Relaxed structures: I4/mmm In(001) on Cmcm Fe3Al2Si4(010)

10 cells of In(001) on 3 of Fe3Al2Si4(010), with [3-10] along [001]; the film is strained by +3.9% and −4.8% in the plane and +1.4% along its normal. The learned potential PET-MAD placed the film on the substrate, for up to three pairs of terminations. DFT then relaxed up to 6 Å on each side of the interface, with the rest of the substrate held and the rest of the film rigid, and the same atoms of each slab alone.

The interface (Al24Fe36In50Si48), relaxed in r2SCAN+rVV10:
158
Lattice="0 9.9613 0 -10.862 0 0 0 0 36" pbc="T T F"
Si -7.241 2.487 6.504
Si -3.62 2.487 6.504
Si 0.001 2.487 6.504
Al -9.054 1.029 7.63
Al -5.433 1.029 7.63
Al -1.813 1.029 7.63
Al -9.055 3.948 7.634
Al -5.434 3.948 7.634
Al -1.814 3.948 7.634
Si -7.242 7.466 7.662
Si -3.621 7.466 7.662
Si 0 7.466 7.662
Fe -7.245 2.491 8.84
Fe -3.624 2.491 8.84
Fe -0.003 2.491 8.84
Fe -9.055 6.251 8.884
Fe -5.434 6.251 8.884
Fe -1.814 6.251 8.884
Fe -9.053 8.695 8.88
Fe -5.433 8.695 8.88
Fe -1.812 8.695 8.88
Si -7.242 0.145 9.182
Si -3.622 0.145 9.182
Si -0.001 0.145 9.182
Si -7.245 4.836 9.183
Si -3.624 4.836 9.183
Si -0.003 4.836 9.183
Si -7.242 7.475 9.976
Si -3.621 7.475 9.976
Si 0 7.475 9.976
Si -9.054 2.492 10.149
Si -5.433 2.492 10.149
Si -1.812 2.492 10.149
Si -9.052 5.109 10.886
Si -5.431 5.109 10.886
Si -1.811 5.109 10.886
Si -9.052 9.831 10.886
Si -5.431 9.831 10.886
Si -1.81 9.831 10.886
Fe -7.242 1.252 11.26
Fe -3.622 1.252 11.26
Fe -0.001 1.252 11.26
Fe -7.242 3.729 11.26
Fe -3.621 3.729 11.26
Fe -0.001 3.729 11.26
Fe -9.051 7.472 11.303
Fe -5.431 7.472 11.303
Fe -1.81 7.472 11.303
Al -7.241 6.074 12.364
Al -3.621 6.074 12.364
Al 0 6.074 12.364
Al -7.241 8.868 12.364
Al -3.621 8.868 12.364
Al 0 8.868 12.364
Si -9.052 2.49 12.505
Si -5.431 2.49 12.505
Si -1.81 2.49 12.505
Si -9.053 7.471 13.61
Si -5.431 7.466 13.61
Si -1.809 7.466 13.608
Al -10.858 1.093 13.771
Al -7.248 1.097 13.77
Al -3.62 1.1 13.767
Al -7.247 3.886 13.773
Al -3.614 3.886 13.773
Al -0.002 3.89 13.777
Fe -9.067 2.492 14.876
Fe -5.431 2.49 14.861
Fe -1.798 2.494 14.871
Fe -7.243 6.229 14.88
Fe -3.623 6.226 14.878
Fe -0.002 6.227 14.889
Fe -10.858 8.698 14.868
Fe -7.243 8.696 14.873
Fe -3.623 8.69 14.86
Si -5.432 0.132 15.239
Si -1.816 0.133 15.238
Si -9.049 0.144 15.267
Si -9.052 4.827 15.281
Si -5.43 4.83 15.259
Si -1.811 4.829 15.282
Si -9.048 7.463 15.977
Si -5.432 7.477 15.978
Si -1.819 7.48 15.973
Si -7.248 2.492 16.341
Si -10.858 2.512 16.428
Si -3.621 2.509 16.357
Si -7.229 5.128 16.936
Si -3.629 5.13 16.945
Si -7.225 9.794 16.935
Si -3.631 9.784 16.917
Si -0.012 9.813 16.913
Si -10.858 5.117 16.954
Fe -5.432 1.218 17.228
Fe -1.833 1.212 17.224
Fe -9.048 1.213 17.284
Fe -9.03 3.761 17.321
Fe -5.43 3.755 17.277
Fe -1.827 3.757 17.317
Fe -7.231 7.472 17.323
Fe -3.632 7.477 17.316
Fe -0.009 7.484 17.31
Al -1.807 6.127 18.345
Al -9.029 6.099 18.363
Al -5.438 6.084 18.391
Al -9.065 8.882 18.372
Al -1.802 8.949 18.442
Al -5.426 8.987 18.516
In -3.75 2.026 19.107
In -7.062 2.359 19.059
In -0.188 1.983 19.155
In -9.332 4.118 20.246
In -10.77 7.328 20.213
In -3.563 7.368 20.175
In -7.247 7.454 20.245
In -1.943 4.223 20.26
In -8.721 0.52 20.579
In -5.387 4.367 20.566
In -2.201 0.101 21.023
In -5.364 9.445 21.758
In -3.547 2.523 22.28
In -6.89 2.194 22.425
In -10.777 1.334 22.489
In -7.84 5.298 22.566
In -0.391 4.464 22.725
In -1.509 7.514 22.708
In -9.006 8.31 22.719
In -4.686 6.387 22.781
In -8.047 0.458 24.957
In -4.789 1.454 24.957
In -1.53 2.45 24.957
In -9.134 3.446 24.957
In -5.875 4.442 24.957
In -2.616 5.438 24.957
In -10.22 6.434 24.957
In -6.961 7.43 24.957
In -3.703 8.427 24.957
In -0.444 9.423 24.957
In -2.616 0.45 27.31
In -10.22 1.446 27.31
In -6.961 2.442 27.31
In -3.703 3.439 27.31
In -0.444 4.435 27.31
In -8.047 5.431 27.31
In -4.789 6.427 27.31
In -1.53 7.423 27.31
In -9.133 8.419 27.31
In -5.875 9.415 27.31
In -8.048 0.455 29.69
In -4.789 1.451 29.69
In -1.53 2.447 29.69
In -9.134 3.443 29.69
In -5.875 4.439 29.69
In -2.617 5.435 29.69
In -10.22 6.432 29.69
In -6.961 7.428 29.69
In -3.703 8.424 29.69
In -0.444 9.42 29.69

The strained slab of I4/mmm In(001) alone (In50), relaxed in r2SCAN+rVV10:
50
Lattice="0 9.9613 0 -10.862 0 0 0 0 23.04" pbc="T T F"
In -7.994 0.356 6.787
In -4.735 1.353 6.787
In -1.477 2.349 6.787
In -9.08 3.345 6.787
In -5.822 4.341 6.787
In -2.563 5.337 6.787
In -10.166 6.333 6.787
In -6.908 7.329 6.787
In -3.649 8.325 6.787
In -0.39 9.322 6.787
In -2.563 0.354 9.167
In -10.166 1.35 9.167
In -6.908 2.346 9.167
In -3.649 3.342 9.167
In -0.39 4.338 9.167
In -7.994 5.334 9.167
In -4.735 6.331 9.167
In -1.477 7.327 9.167
In -9.08 8.323 9.167
In -5.821 9.319 9.167
In -7.993 0.356 11.52
In -4.734 1.352 11.52
In -1.476 2.349 11.52
In -9.079 3.345 11.52
In -5.82 4.341 11.52
In -2.562 5.337 11.52
In -10.165 6.333 11.52
In -6.907 7.329 11.52
In -3.648 8.325 11.52
In -0.389 9.321 11.52
In -2.562 0.349 13.874
In -10.165 1.345 13.874
In -6.906 2.341 13.874
In -3.648 3.337 13.874
In -0.389 4.333 13.874
In -7.992 5.33 13.874
In -4.734 6.326 13.874
In -1.475 7.322 13.874
In -9.079 8.318 13.874
In -5.82 9.314 13.874
In -7.993 0.354 16.253
In -4.734 1.35 16.253
In -1.476 2.346 16.253
In -9.079 3.342 16.253
In -5.82 4.338 16.253
In -2.562 5.334 16.253
In -10.165 6.33 16.253
In -6.907 7.326 16.253
In -3.648 8.323 16.253
In -0.389 9.319 16.253

The interface (Al24Fe36In50Si48), relaxed in r2SCAN+rVV10:
158
Lattice="0 9.9613 0 -10.862 0 0 0 0 35.84" pbc="T T F"
Si -7.242 7.465 6.745
Si -3.621 7.465 6.745
Si 0 7.465 6.745
Al -9.053 1.132 6.892
Al -5.433 1.132 6.892
Al -1.812 1.132 6.892
Al -9.057 3.851 6.892
Al -5.436 3.851 6.892
Al -1.815 3.851 6.892
Fe -7.241 2.492 7.93
Fe -3.62 2.492 7.93
Fe 0.001 2.492 7.93
Fe -9.056 6.24 7.967
Fe -5.436 6.24 7.967
Fe -1.815 6.24 7.967
Fe -9.055 8.706 7.962
Fe -5.434 8.706 7.962
Fe -1.813 8.706 7.962
Si -7.242 0.136 8.26
Si -3.622 0.136 8.26
Si -0.001 0.136 8.26
Si -7.244 4.848 8.26
Si -3.623 4.848 8.26
Si -0.002 4.848 8.26
Si -7.242 7.475 9.063
Si -3.621 7.475 9.063
Si -0.001 7.475 9.063
Si -9.052 2.491 9.29
Si -5.431 2.491 9.29
Si -1.81 2.491 9.29
Si -9.053 5.119 9.979
Si -5.432 5.119 9.979
Si -1.811 5.119 9.979
Si -9.053 9.823 9.979
Si -5.432 9.823 9.979
Si -1.811 9.823 9.979
Fe -7.242 1.246 10.348
Fe -3.622 1.246 10.348
Fe -0.001 1.246 10.348
Fe -7.242 3.737 10.349
Fe -3.621 3.737 10.349
Fe -0.001 3.737 10.349
Fe -9.051 7.473 10.394
Fe -5.431 7.473 10.394
Fe -1.81 7.473 10.394
Al -7.242 6.062 11.47
Al -3.621 6.062 11.47
Al 0 6.062 11.47
Al -7.242 8.885 11.471
Al -3.622 8.885 11.471
Al -0.001 8.885 11.471
Si -9.053 2.492 11.617
Si -5.432 2.492 11.617
Si -1.812 2.492 11.617
Si -9.052 7.474 12.709
Si -5.431 7.472 12.709
Si -1.811 7.473 12.705
Al -10.86 1.095 12.872
Al -7.24 1.095 12.871
Al -3.622 1.095 12.87
Al -10.86 3.889 12.87
Al -7.243 3.889 12.872
Al -3.623 3.889 12.871
Fe -5.432 2.49 13.948
Fe -9.05 2.494 13.95
Fe -1.81 2.492 13.951
Fe -7.242 6.232 13.987
Fe -3.621 6.23 13.979
Fe 0 6.237 13.979
Fe -10.86 8.717 13.981
Fe -7.239 8.71 13.986
Fe -3.62 8.711 13.979
Si -9.047 0.149 14.376
Si -5.43 0.148 14.377
Si -1.809 0.148 14.372
Si -9.052 4.837 14.375
Si -5.434 4.834 14.374
Si -1.809 4.835 14.369
Si -9.049 7.472 15.075
Si -5.432 7.473 15.073
Si -1.809 7.474 15.065
Si -7.239 2.485 15.338
Si -3.62 2.485 15.335
Si 0.001 2.494 15.335
Si -7.244 5.128 16.068
Si -3.619 5.124 16.052
Si -0.006 5.143 16.055
Si -10.857 9.823 16.057
Si -7.234 9.809 16.067
Si -3.617 9.806 16.056
Fe -9.038 1.27 16.399
Fe -5.419 1.257 16.404
Fe -1.811 1.263 16.4
Fe -9.066 3.728 16.4
Fe -5.434 3.716 16.398
Fe -1.806 3.721 16.399
Fe -7.239 7.469 16.422
Fe -3.615 7.468 16.398
Fe -0.003 7.478 16.402
Al -9.058 6.094 17.527
Al -5.413 6.119 17.507
Al -1.824 6.105 17.52
Al -9.062 8.818 17.514
Al -5.419 8.844 17.532
Al -1.801 8.832 17.518
Si -10.851 2.436 17.719
Si -7.241 2.574 17.719
Si -3.62 2.561 17.719
In -8.895 0.864 19.293
In -1.858 0.922 19.294
In -5.376 0.946 19.356
In -9.163 4.08 19.405
In -1.765 4.093 19.35
In -5.455 4.171 19.364
In -0.02 7.407 19.4
In -7.233 7.452 19.415
In -3.602 7.543 19.425
In -3.741 0.361 21.941
In -8.758 2.034 21.947
In -7.751 5.579 21.923
In -6.735 9.306 21.885
In -0.717 1.067 21.987
In -5.907 2.867 21.954
In -3.022 3.802 22.022
In -10.832 4.615 22.01
In -1.803 7.514 22.096
In -9.633 8.253 22.089
In -4.818 6.648 22.156
In -8.248 0.512 24.613
In -4.99 1.508 24.613
In -1.731 2.504 24.613
In -9.334 3.5 24.613
In -6.076 4.497 24.613
In -2.817 5.493 24.613
In -10.421 6.489 24.613
In -7.162 7.485 24.613
In -3.903 8.481 24.613
In -0.645 9.477 24.613
In -2.817 0.505 26.966
In -10.42 1.501 26.966
In -7.162 2.497 26.966
In -3.903 3.493 26.966
In -0.645 4.489 26.966
In -8.248 5.485 26.966
In -4.989 6.481 26.966
In -1.731 7.478 26.966
In -9.334 8.474 26.966
In -6.076 9.47 26.966
In -8.248 0.509 29.346
In -4.99 1.505 29.346
In -1.731 2.502 29.346
In -9.335 3.498 29.346
In -6.076 4.494 29.346
In -2.817 5.49 29.346
In -10.421 6.486 29.346
In -7.162 7.482 29.346
In -3.904 8.478 29.346
In -0.645 9.475 29.346

The interface (Al24Fe36In50Si48), relaxed in r2SCAN+rVV10:
158
Lattice="0 9.9613 0 -10.862 0 0 0 0 35.84" pbc="T T F"
Al -9.055 1.146 6.581
Al -5.435 1.146 6.581
Al -1.814 1.146 6.581
Al -9.059 3.837 6.583
Al -5.438 3.837 6.583
Al -1.817 3.837 6.583
Fe -7.242 2.492 7.616
Fe -3.622 2.492 7.616
Fe -0.001 2.492 7.616
Fe -9.055 6.177 7.635
Fe -5.434 6.177 7.635
Fe -1.813 6.177 7.635
Fe -9.053 8.769 7.629
Fe -5.433 8.769 7.629
Fe -1.812 8.769 7.629
Si -7.242 0.133 7.926
Si -3.622 0.133 7.926
Si -0.001 0.133 7.926
Si -7.244 4.85 7.928
Si -3.624 4.85 7.928
Si -0.003 4.85 7.928
Si -7.242 7.472 8.4
Si -3.621 7.472 8.4
Si -0.001 7.472 8.4
Si -9.052 2.491 8.962
Si -5.432 2.491 8.962
Si -1.811 2.491 8.962
Si -9.052 5.134 9.628
Si -5.432 5.134 9.628
Si -1.811 5.134 9.628
Si -9.053 9.807 9.626
Si -5.432 9.807 9.626
Si -1.811 9.807 9.626
Fe -7.243 1.243 10.015
Fe -3.623 1.243 10.015
Fe -0.002 1.243 10.015
Fe -7.242 3.739 10.016
Fe -3.622 3.739 10.016
Fe -0.001 3.739 10.016
Fe -9.052 7.474 10.033
Fe -5.431 7.474 10.033
Fe -1.811 7.474 10.033
Al -7.242 6.086 11.094
Al -3.621 6.086 11.094
Al 0 6.086 11.094
Al -7.242 8.861 11.095
Al -3.621 8.861 11.095
Al -0.001 8.861 11.095
Si -9.054 2.491 11.278
Si -5.433 2.491 11.278
Si -1.812 2.491 11.278
Si -9.052 7.471 12.347
Si -5.431 7.471 12.347
Si -1.81 7.471 12.347
Al -7.243 1.08 12.509
Al -3.619 1.082 12.513
Al -0.002 1.081 12.512
Al -7.245 3.893 12.502
Al -3.62 3.896 12.505
Al -0.002 3.897 12.504
Fe -9.071 2.49 13.597
Fe -5.417 2.487 13.601
Fe -1.808 2.494 13.612
Fe -10.86 6.256 13.615
Fe -7.245 6.25 13.621
Fe -3.623 6.257 13.611
Fe -7.241 8.706 13.636
Fe -3.62 8.713 13.638
Fe 0 8.711 13.639
Si -9.05 0.144 14.017
Si -5.433 0.142 14.016
Si -1.808 0.143 14.015
Si -9.051 4.842 13.987
Si -5.437 4.846 13.981
Si -1.811 4.85 13.982
Si -9.052 7.47 14.744
Si -5.435 7.464 14.741
Si -1.808 7.472 14.736
Si -7.245 2.457 14.945
Si -10.858 2.446 15.049
Si -3.626 2.447 15.043
Si -10.856 5.152 15.632
Si -3.631 5.155 15.626
Si -7.245 5.13 15.658
Si -10.858 9.828 15.699
Si -7.241 9.812 15.7
Si -3.616 9.827 15.693
Fe -1.81 1.25 16.041
Fe -9.054 3.736 16.013
Fe -5.443 3.737 16.002
Fe -1.819 3.751 16.008
Fe -9.02 1.248 16.051
Fe -5.456 1.247 16.055
Fe -7.248 7.465 16.098
Fe -3.621 7.466 16.082
Fe -0.004 7.464 16.095
Al -1.81 5.919 17.247
Al -9.053 8.834 17.189
Al -5.406 8.813 17.167
Al -1.803 8.826 17.175
Si -7.239 2.79 17.321
Al -9.028 5.899 17.269
Al -5.448 5.9 17.265
Si -3.632 3.196 17.388
Si -0.006 3.188 17.396
Si -10.821 7.223 18.444
Si -3.623 7.216 18.436
Si -7.21 7.395 18.437
In -5.046 1.264 18.718
In -1.811 1.372 18.714
In -9.415 1.309 18.754
In -3.715 4.733 19.704
In -0.272 4.732 19.743
In -1.703 8.599 20.023
In -5.309 8.573 20.121
In -9.05 8.662 20.127
In -7.144 2.66 20.195
In -7.871 5.445 20.151
In -1.735 2.069 21.575
In -4.596 1.113 21.907
In -9.656 2.865 21.875
In -5.343 4.165 22.219
In -7.601 0.315 22.278
In -2.06 5.13 22.254
In -9.802 6.272 22.322
In -6.479 7.079 22.396
In -3.215 8.099 22.45
In -0.023 9.443 22.378
In -2.117 0.211 24.598
In -9.72 1.207 24.598
In -6.462 2.203 24.598
In -3.203 3.199 24.598
In -10.806 4.195 24.598
In -7.548 5.191 24.598
In -4.289 6.187 24.598
In -1.031 7.183 24.598
In -8.634 8.18 24.598
In -5.375 9.176 24.598
In -7.548 0.203 26.951
In -4.289 1.2 26.951
In -1.03 2.196 26.951
In -8.634 3.192 26.951
In -5.375 4.188 26.951
In -2.117 5.184 26.951
In -9.72 6.18 26.951
In -6.461 7.176 26.951
In -3.203 8.172 26.951
In -10.806 9.168 26.951
In -2.117 0.208 29.331
In -9.72 1.204 29.331
In -6.462 2.2 29.331
In -3.203 3.196 29.331
In -10.806 4.192 29.331
In -7.548 5.189 29.331
In -4.289 6.185 29.331
In -1.031 7.181 29.331
In -8.634 8.177 29.331
In -5.375 9.173 29.331
